Relaxed surfaces of RuNi7Rh8Mg8In8 (I-4m2)

Miller indices refer to the conventional cell with roughly a = 8.8 Å, c = 12.4 Å. A slab's termination, or an adsorbate's site, needn't be the most stable one. Unless it was free, the lattice is the bulk crystal's, which may come from another functional.

A (112) slab (16 In, 16 Mg, 14 Ni, 16 Rh and 2 Ru atoms), relaxed in RPBE with the first 32 atoms held:
64
Lattice="8.9541 0 0 0 12.7683 0 0 0 21.2161" pbc="T T F"
In 6.601 1.597 9.448
Ni 4.402 0 9.489
Rh 8.879 0.006 9.489
In 2.203 1.597 9.53
Ni 4.402 3.203 9.489
Rh 8.879 3.192 9.489
Mg 2.154 4.79 9.477
Mg 6.65 4.79 9.501
Ru 4.402 6.384 9.489
Rh 8.879 6.378 9.489
In 2.185 7.985 9.517
In 6.62 7.985 9.46
Ni 4.402 9.565 9.489
Rh 8.879 9.576 9.489
Mg 2.161 11.173 9.485
Mg 6.644 11.173 9.493
Ni 2.119 0 11.734
Rh 6.578 0 11.701
Mg 4.369 1.595 11.73
Mg 8.83 1.594 11.717
Ni 2.125 3.192 11.726
Rh 6.608 3.192 11.723
In 4.337 4.783 11.705
Ni 2.134 6.384 11.719
Mg 4.377 7.978 11.736
Mg 8.838 7.979 11.724
Ni 2.128 9.576 11.728
Rh 6.599 9.576 11.731
In 4.324 11.172 11.686
In 8.87 11.168 11.748
In 8.882 4.788 11.767
Rh 6.629 6.384 11.753
Mg 4.485 1.593 7.131
In 4.442 4.787 7.102
In 8.935 4.782 7.097
Mg 4.475 7.99 7.139
In 4.459 11.176 7.072
In 8.951 11.186 7.092
Mg 8.907 1.591 7.18
Mg 8.907 7.989 7.187
Rh 2.215 6.381 7.344
Rh 2.236 3.181 7.377
Ni 6.676 3.333 7.425
Ni 6.678 6.222 7.438
Rh 2.246 9.603 7.374
Ni 6.688 9.756 7.422
Ni 6.679 12.61 7.422
Rh 2.254 12.763 7.382
Rh 4.268 0.014 13.828
Ni 8.804 3.059 13.785
Rh 4.286 3.178 13.83
Ni 8.818 6.522 13.788
Rh 4.28 9.549 13.827
Ni 8.808 9.474 13.804
Ru 8.828 0.075 13.871
Rh 4.291 6.406 13.855
Mg 6.569 4.791 14.036
In 2.082 1.617 14.149
In 6.539 1.586 14.118
Mg 2.063 4.801 14.075
In 2.062 7.978 14.118
In 6.561 7.981 14.117
Mg 2.063 11.154 14.118
Mg 6.559 11.174 14.055

A (112) slab (16 In, 16 Mg, 14 Ni, 16 Rh and 2 Ru atoms), relaxed in RPBE with the first 32 atoms held:
64
Lattice="8.9541 0 0 0 12.7683 0 0 0 21.2161" pbc="T T F"
In 8.935 4.782 5.847
In 4.459 11.176 5.822
In 8.951 11.186 5.842
Mg 4.485 1.593 5.881
Mg 8.907 1.591 5.93
In 4.442 4.787 5.852
Mg 4.475 7.99 5.889
Mg 8.907 7.989 5.937
Rh 2.236 3.181 6.127
Rh 2.215 6.381 6.094
Rh 2.246 9.603 6.124
Rh 2.254 12.763 6.132
Ni 6.676 3.333 6.175
Ni 6.678 6.222 6.188
Ni 6.688 9.756 6.172
Ni 6.679 12.61 6.172
Ni 4.402 0 8.239
Rh 8.879 0.006 8.239
In 6.601 1.597 8.198
Ni 4.402 3.203 8.239
Rh 8.879 3.192 8.239
Mg 2.154 4.79 8.227
Ru 4.402 6.384 8.239
Rh 8.879 6.378 8.239
In 6.62 7.985 8.21
Ni 4.402 9.565 8.239
Rh 8.879 9.576 8.239
Mg 2.161 11.173 8.235
Mg 6.644 11.173 8.243
In 2.203 1.597 8.28
Mg 6.65 4.79 8.251
In 2.185 7.985 8.267
Mg 4.385 1.597 10.445
Mg 8.859 1.569 10.375
In 4.348 4.785 10.411
Mg 8.865 7.992 10.364
In 4.332 11.168 10.373
Rh 6.644 3.185 10.512
In 8.912 4.787 10.503
Ni 2.134 6.405 10.529
Rh 6.657 6.385 10.526
Mg 4.39 7.969 10.453
Rh 6.624 9.579 10.509
In 8.9 11.169 10.49
Rh 6.603 12.766 10.475
Ni 2.136 0.021 10.566
Ni 2.126 3.166 10.567
Ni 2.134 9.559 10.557
Ni 8.829 2.985 12.481
Ni 8.84 6.592 12.476
Ni 8.831 9.403 12.501
Rh 4.291 9.578 12.545
Rh 4.28 12.748 12.545
Ru 8.851 0.128 12.585
Rh 4.298 3.201 12.557
Rh 4.304 6.38 12.585
Mg 2.056 4.805 12.837
Mg 6.608 4.792 12.781
Mg 6.607 11.175 12.804
In 2.132 1.613 12.945
In 6.525 1.58 12.875
In 2.108 7.977 12.898
In 6.548 7.982 12.868
Mg 2.046 11.152 12.891

A (112) slab (16 In, 16 Mg, 14 Ni, 16 Rh and 2 Ru atoms), relaxed in RPBE with the first 32 atoms held:
64
Lattice="8.9541 0 0 0 12.7683 0 0 0 21.2161" pbc="T T F"
In 2.082 1.617 5.817
In 6.539 1.586 5.848
In 2.062 7.978 5.848
In 6.561 7.981 5.849
Mg 2.063 11.154 5.848
Mg 2.063 4.801 5.891
Mg 6.569 4.791 5.931
Mg 6.559 11.174 5.911
Rh 4.268 0.014 6.138
Ru 8.828 0.075 6.095
Rh 4.286 3.178 6.136
Rh 4.291 6.406 6.111
Rh 4.28 9.549 6.139
Ni 8.804 3.059 6.181
Ni 8.818 6.522 6.178
Ni 8.808 9.474 6.162
Ni 2.119 0 8.232
Mg 4.369 1.595 8.236
Mg 8.83 1.594 8.249
Ni 2.125 3.192 8.241
Rh 6.608 3.192 8.243
In 8.882 4.788 8.199
Ni 2.134 6.384 8.247
Rh 6.629 6.384 8.213
Mg 4.377 7.978 8.23
Mg 8.838 7.979 8.242
Ni 2.128 9.576 8.238
Rh 6.599 9.576 8.235
In 8.87 11.168 8.218
Rh 6.578 0 8.265
In 4.337 4.783 8.261
In 4.324 11.172 8.28
Mg 6.632 4.781 10.336
Mg 6.613 11.174 10.347
In 2.192 1.587 10.366
In 2.171 7.993 10.383
Rh 8.847 0.005 10.52
In 6.575 1.592 10.512
Rh 8.854 3.182 10.503
Mg 2.136 4.779 10.461
Rh 8.854 6.375 10.502
In 6.6 7.992 10.501
Rh 8.853 9.588 10.505
Mg 2.149 11.179 10.457
Ni 4.396 12.753 10.531
Ni 4.401 3.213 10.558
Ru 4.396 6.365 10.562
Ni 4.4 9.586 10.559
Ni 6.658 3.401 12.481
Ni 6.659 6.14 12.462
Ni 6.673 9.841 12.483
Ni 6.67 12.533 12.488
Rh 2.246 0.04 12.562
Rh 2.23 3.132 12.559
Rh 2.204 6.422 12.592
Rh 2.24 9.565 12.568
Mg 8.861 1.593 12.793
Mg 8.866 7.991 12.772
Mg 4.512 1.588 12.852
In 0.005 4.778 12.868
In 4.391 4.778 12.909
Mg 4.496 7.998 12.854
In 0.023 11.186 12.885
In 4.412 11.184 12.917

A (112) slab with N added as an adsorbate (16 In, 16 Mg, 1 N, 14 Ni, 16 Rh and 2 Ru atoms), relaxed in RPBE with the first 32 atoms held:
65
Lattice="8.9541 0 0 0 12.7683 0 0 0 21.2161" pbc="T T F"
In 8.935 4.782 5.847
In 4.459 11.176 5.822
In 8.951 11.186 5.842
Mg 4.485 1.593 5.881
Mg 8.907 1.591 5.93
In 4.442 4.787 5.852
Mg 4.475 7.99 5.889
Mg 8.907 7.989 5.937
Rh 2.236 3.181 6.127
Rh 2.215 6.381 6.094
Rh 2.246 9.603 6.124
Rh 2.254 12.763 6.132
Ni 6.676 3.333 6.175
Ni 6.678 6.222 6.188
Ni 6.688 9.756 6.172
Ni 6.679 12.61 6.172
Ni 4.402 0 8.239
Rh 8.879 0.006 8.239
In 6.601 1.597 8.198
Ni 4.402 3.203 8.239
Rh 8.879 3.192 8.239
Mg 2.154 4.79 8.227
Ru 4.402 6.384 8.239
Rh 8.879 6.378 8.239
In 6.62 7.985 8.21
Ni 4.402 9.565 8.239
Rh 8.879 9.576 8.239
Mg 2.161 11.173 8.235
Mg 6.644 11.173 8.243
In 2.203 1.597 8.28
Mg 6.65 4.79 8.251
In 2.185 7.985 8.267
Mg 8.861 1.587 10.343
Mg 4.384 1.586 10.447
In 4.344 4.767 10.404
Mg 4.386 7.964 10.44
Mg 8.864 8.011 10.39
In 4.33 11.183 10.393
In 8.901 11.157 10.441
Rh 6.652 3.175 10.522
In 8.91 4.793 10.495
Ni 2.128 6.393 10.53
Rh 6.655 6.381 10.522
Rh 6.629 9.583 10.516
Rh 6.645 12.766 10.522
Ni 2.08 0.026 10.63
Ni 2.108 3.148 10.586
Ni 2.129 9.572 10.565
Ni 8.798 2.991 12.459
Ni 8.81 6.587 12.471
Rh 4.26 9.554 12.531
Rh 4.258 0.001 12.562
Rh 4.263 3.193 12.558
Rh 4.27 6.361 12.565
Ru 8.792 0.075 12.665
Ni 8.781 9.45 12.676
Mg 6.557 4.786 12.787
Mg 6.495 11.146 12.841
In 6.474 1.612 12.903
Mg 2.036 4.791 12.853
In 2.092 7.959 12.894
In 6.491 7.954 12.86
In 2.103 1.62 12.983
Mg 2.107 11.136 12.952
N 8.79 11.15 13.311

A (112) slab with N added as an adsorbate (16 In, 16 Mg, 1 N, 14 Ni, 16 Rh and 2 Ru atoms), relaxed in RPBE with the first 32 atoms held:
65
Lattice="8.9541 0 0 0 12.7683 0 0 0 21.2161" pbc="T T F"
In 8.935 4.782 5.847
In 4.459 11.176 5.822
In 8.951 11.186 5.842
Mg 4.485 1.593 5.881
Mg 8.907 1.591 5.93
In 4.442 4.787 5.852
Mg 4.475 7.99 5.889
Mg 8.907 7.989 5.937
Rh 2.236 3.181 6.127
Rh 2.215 6.381 6.094
Rh 2.246 9.603 6.124
Rh 2.254 12.763 6.132
Ni 6.676 3.333 6.175
Ni 6.678 6.222 6.188
Ni 6.688 9.756 6.172
Ni 6.679 12.61 6.172
Ni 4.402 0 8.239
Rh 8.879 0.006 8.239
In 6.601 1.597 8.198
Ni 4.402 3.203 8.239
Rh 8.879 3.192 8.239
Mg 2.154 4.79 8.227
Ru 4.402 6.384 8.239
Rh 8.879 6.378 8.239
In 6.62 7.985 8.21
Ni 4.402 9.565 8.239
Rh 8.879 9.576 8.239
Mg 2.161 11.173 8.235
Mg 6.644 11.173 8.243
In 2.203 1.597 8.28
Mg 6.65 4.79 8.251
In 2.185 7.985 8.267
Mg 4.374 1.593 10.445
Mg 8.856 1.595 10.414
In 4.354 4.783 10.421
Mg 8.861 7.973 10.394
In 4.327 11.175 10.359
Rh 6.601 -0.001 10.465
Ni 2.134 3.175 10.548
Rh 6.631 3.165 10.508
In 8.897 4.779 10.473
Ni 2.136 6.387 10.521
Rh 6.651 6.4 10.522
Mg 4.377 7.972 10.454
Ni 2.125 9.575 10.541
Rh 6.612 9.586 10.495
In 8.888 11.163 10.485
Ni 2.117 0.018 10.556
Ni 8.782 9.396 12.503
Rh 4.243 9.606 12.531
Rh 4.238 12.733 12.534
Ru 8.791 0.105 12.577
Rh 4.246 3.201 12.554
Rh 4.251 6.374 12.576
Ni 8.763 6.56 12.631
Ni 8.75 3.028 12.667
Mg 6.573 4.792 12.825
In 6.475 8.006 12.85
Mg 6.556 11.171 12.805
In 2.085 1.595 12.914
In 6.465 1.562 12.863
Mg 2.012 4.799 12.909
In 2.074 7.99 12.869
Mg 2.001 11.157 12.899
N 8.773 4.799 13.048

A (112) slab with O added as an adsorbate (16 In, 16 Mg, 14 Ni, 1 O, 16 Rh and 2 Ru atoms), relaxed in RPBE with the first 32 atoms held:
65
Lattice="8.9541 0 0 0 12.7683 0 0 0 21.2161" pbc="T T F"
In 8.935 4.782 5.847
In 4.459 11.176 5.822
In 8.951 11.186 5.842
Mg 4.485 1.593 5.881
Mg 8.907 1.591 5.93
In 4.442 4.787 5.852
Mg 4.475 7.99 5.889
Mg 8.907 7.989 5.937
Rh 2.236 3.181 6.127
Rh 2.215 6.381 6.094
Rh 2.246 9.603 6.124
Rh 2.254 12.763 6.132
Ni 6.676 3.333 6.175
Ni 6.678 6.222 6.188
Ni 6.688 9.756 6.172
Ni 6.679 12.61 6.172
Ni 4.402 0 8.239
Rh 8.879 0.006 8.239
In 6.601 1.597 8.198
Ni 4.402 3.203 8.239
Rh 8.879 3.192 8.239
Mg 2.154 4.79 8.227
Ru 4.402 6.384 8.239
Rh 8.879 6.378 8.239
In 6.62 7.985 8.21
Ni 4.402 9.565 8.239
Rh 8.879 9.576 8.239
Mg 2.161 11.173 8.235
Mg 6.644 11.173 8.243
In 2.203 1.597 8.28
Mg 6.65 4.79 8.251
In 2.185 7.985 8.267
In 4.335 11.176 10.348
Mg 8.869 1.604 10.393
In 4.373 4.78 10.401
Mg 8.872 7.965 10.38
Rh 6.602 0.004 10.468
Mg 4.366 1.6 10.469
Rh 6.639 3.172 10.528
In 8.888 4.782 10.481
Ni 2.137 6.336 10.531
Rh 6.653 6.397 10.543
Mg 4.366 7.958 10.476
Ni 2.129 9.589 10.537
Rh 6.607 9.577 10.496
In 8.88 11.161 10.493
Ni 2.12 0.001 10.553
Ni 2.133 3.226 10.56
Ni 8.784 9.353 12.494
Rh 4.25 9.644 12.54
Rh 4.243 12.689 12.547
Ru 8.794 0.153 12.56
Rh 4.251 3.274 12.578
Rh 4.254 6.292 12.602
Ni 8.77 6.684 12.62
Ni 8.767 2.886 12.654
Mg 6.723 4.787 12.847
In 2.122 7.986 12.848
Mg 6.608 11.169 12.806
In 2.136 1.593 12.902
In 6.428 1.563 12.873
Mg 1.882 4.794 12.932
In 6.438 8 12.857
Mg 1.959 11.156 12.903
O 8.776 4.793 13.232

A (112) slab with O added as an adsorbate (16 In, 16 Mg, 14 Ni, 1 O, 16 Rh and 2 Ru atoms), relaxed in RPBE with the first 32 atoms held:
65
Lattice="8.9541 0 0 0 12.7683 0 0 0 21.2161" pbc="T T F"
In 2.082 1.617 5.817
In 6.539 1.586 5.848
In 2.062 7.978 5.848
In 6.561 7.981 5.849
Mg 2.063 11.154 5.848
Mg 2.063 4.801 5.891
Mg 6.569 4.791 5.931
Mg 6.559 11.174 5.911
Rh 4.268 0.014 6.138
Ru 8.828 0.075 6.095
Rh 4.286 3.178 6.136
Rh 4.291 6.406 6.111
Rh 4.28 9.549 6.139
Ni 8.804 3.059 6.181
Ni 8.818 6.522 6.178
Ni 8.808 9.474 6.162
Ni 2.119 0 8.232
Mg 4.369 1.595 8.236
Mg 8.83 1.594 8.249
Ni 2.125 3.192 8.241
Rh 6.608 3.192 8.243
In 8.882 4.788 8.199
Ni 2.134 6.384 8.247
Rh 6.629 6.384 8.213
Mg 4.377 7.978 8.23
Mg 8.838 7.979 8.242
Ni 2.128 9.576 8.238
Rh 6.599 9.576 8.235
In 8.87 11.168 8.218
Rh 6.578 0 8.265
In 4.337 4.783 8.261
In 4.324 11.172 8.28
In 2.188 1.588 10.342
Mg 6.628 4.803 10.359
In 2.155 7.987 10.371
Mg 6.608 11.149 10.38
Ni 4.398 0.003 10.515
Rh 8.852 0.005 10.51
In 6.583 1.597 10.512
Ni 4.396 3.209 10.537
Rh 8.858 3.187 10.492
Mg 2.139 4.788 10.479
Rh 8.851 6.374 10.515
In 6.606 7.988 10.467
Rh 8.855 9.589 10.519
Mg 2.157 11.173 10.475
Ru 4.392 6.377 10.568
Ni 4.387 9.547 10.556
Ni 6.672 3.427 12.482
Ni 6.691 12.533 12.49
Rh 2.257 0.094 12.556
Rh 2.237 3.084 12.554
Ni 6.669 6.086 12.603
Rh 2.216 6.499 12.607
Rh 2.262 9.487 12.58
Ni 6.702 9.917 12.654
Mg 8.84 1.597 12.787
Mg 8.732 7.985 12.837
Mg 4.554 1.594 12.859
In 0.067 4.77 12.856
In 4.353 4.766 12.879
Mg 4.642 7.995 12.921
In 0.093 11.202 12.865
In 4.381 11.201 12.873
O 6.692 8.007 13.215

A (112) slab with O added as an adsorbate (16 In, 16 Mg, 14 Ni, 1 O, 16 Rh and 2 Ru atoms), relaxed in RPBE with the first 32 atoms held:
65
Lattice="8.9541 0 0 0 12.7683 0 0 0 21.2161" pbc="T T F"
In 8.935 4.782 5.847
In 4.459 11.176 5.822
In 8.951 11.186 5.842
Mg 4.485 1.593 5.881
Mg 8.907 1.591 5.93
In 4.442 4.787 5.852
Mg 4.475 7.99 5.889
Mg 8.907 7.989 5.937
Rh 2.236 3.181 6.127
Rh 2.215 6.381 6.094
Rh 2.246 9.603 6.124
Rh 2.254 12.763 6.132
Ni 6.676 3.333 6.175
Ni 6.678 6.222 6.188
Ni 6.688 9.756 6.172
Ni 6.679 12.61 6.172
Ni 4.402 0 8.239
Rh 8.879 0.006 8.239
In 6.601 1.597 8.198
Ni 4.402 3.203 8.239
Rh 8.879 3.192 8.239
Mg 2.154 4.79 8.227
Ru 4.402 6.384 8.239
Rh 8.879 6.378 8.239
In 6.62 7.985 8.21
Ni 4.402 9.565 8.239
Rh 8.879 9.576 8.239
Mg 2.161 11.173 8.235
Mg 6.644 11.173 8.243
In 2.203 1.597 8.28
Mg 6.65 4.79 8.251
In 2.185 7.985 8.267
Mg 8.878 1.572 10.354
In 4.356 4.768 10.386
Mg 8.874 8.006 10.375
In 4.35 11.174 10.367
Rh 6.624 0.006 10.516
Mg 4.366 1.579 10.473
Rh 6.645 3.166 10.516
In 8.898 4.793 10.5
Ni 2.135 6.374 10.513
Rh 6.647 6.385 10.519
Mg 4.371 7.97 10.467
Rh 6.628 9.571 10.524
In 8.88 11.172 10.467
Ni 2.121 3.184 10.552
Ni 2.125 9.61 10.564
Ni 2.104 12.732 10.612
Ni 8.765 2.972 12.461
Ni 8.789 6.61 12.472
Rh 4.254 3.252 12.562
Rh 4.261 6.308 12.574
Ni 8.769 9.263 12.647
Rh 4.241 9.635 12.551
Rh 4.237 12.676 12.578
Ru 8.78 0.239 12.662
Mg 6.6 4.787 12.783
In 2.132 1.627 12.914
In 6.415 1.604 12.893
Mg 1.976 4.795 12.85
In 2.121 7.948 12.87
In 6.435 7.952 12.864
Mg 6.654 11.136 12.851
Mg 1.923 11.12 12.958
O 8.76 11.082 13.35
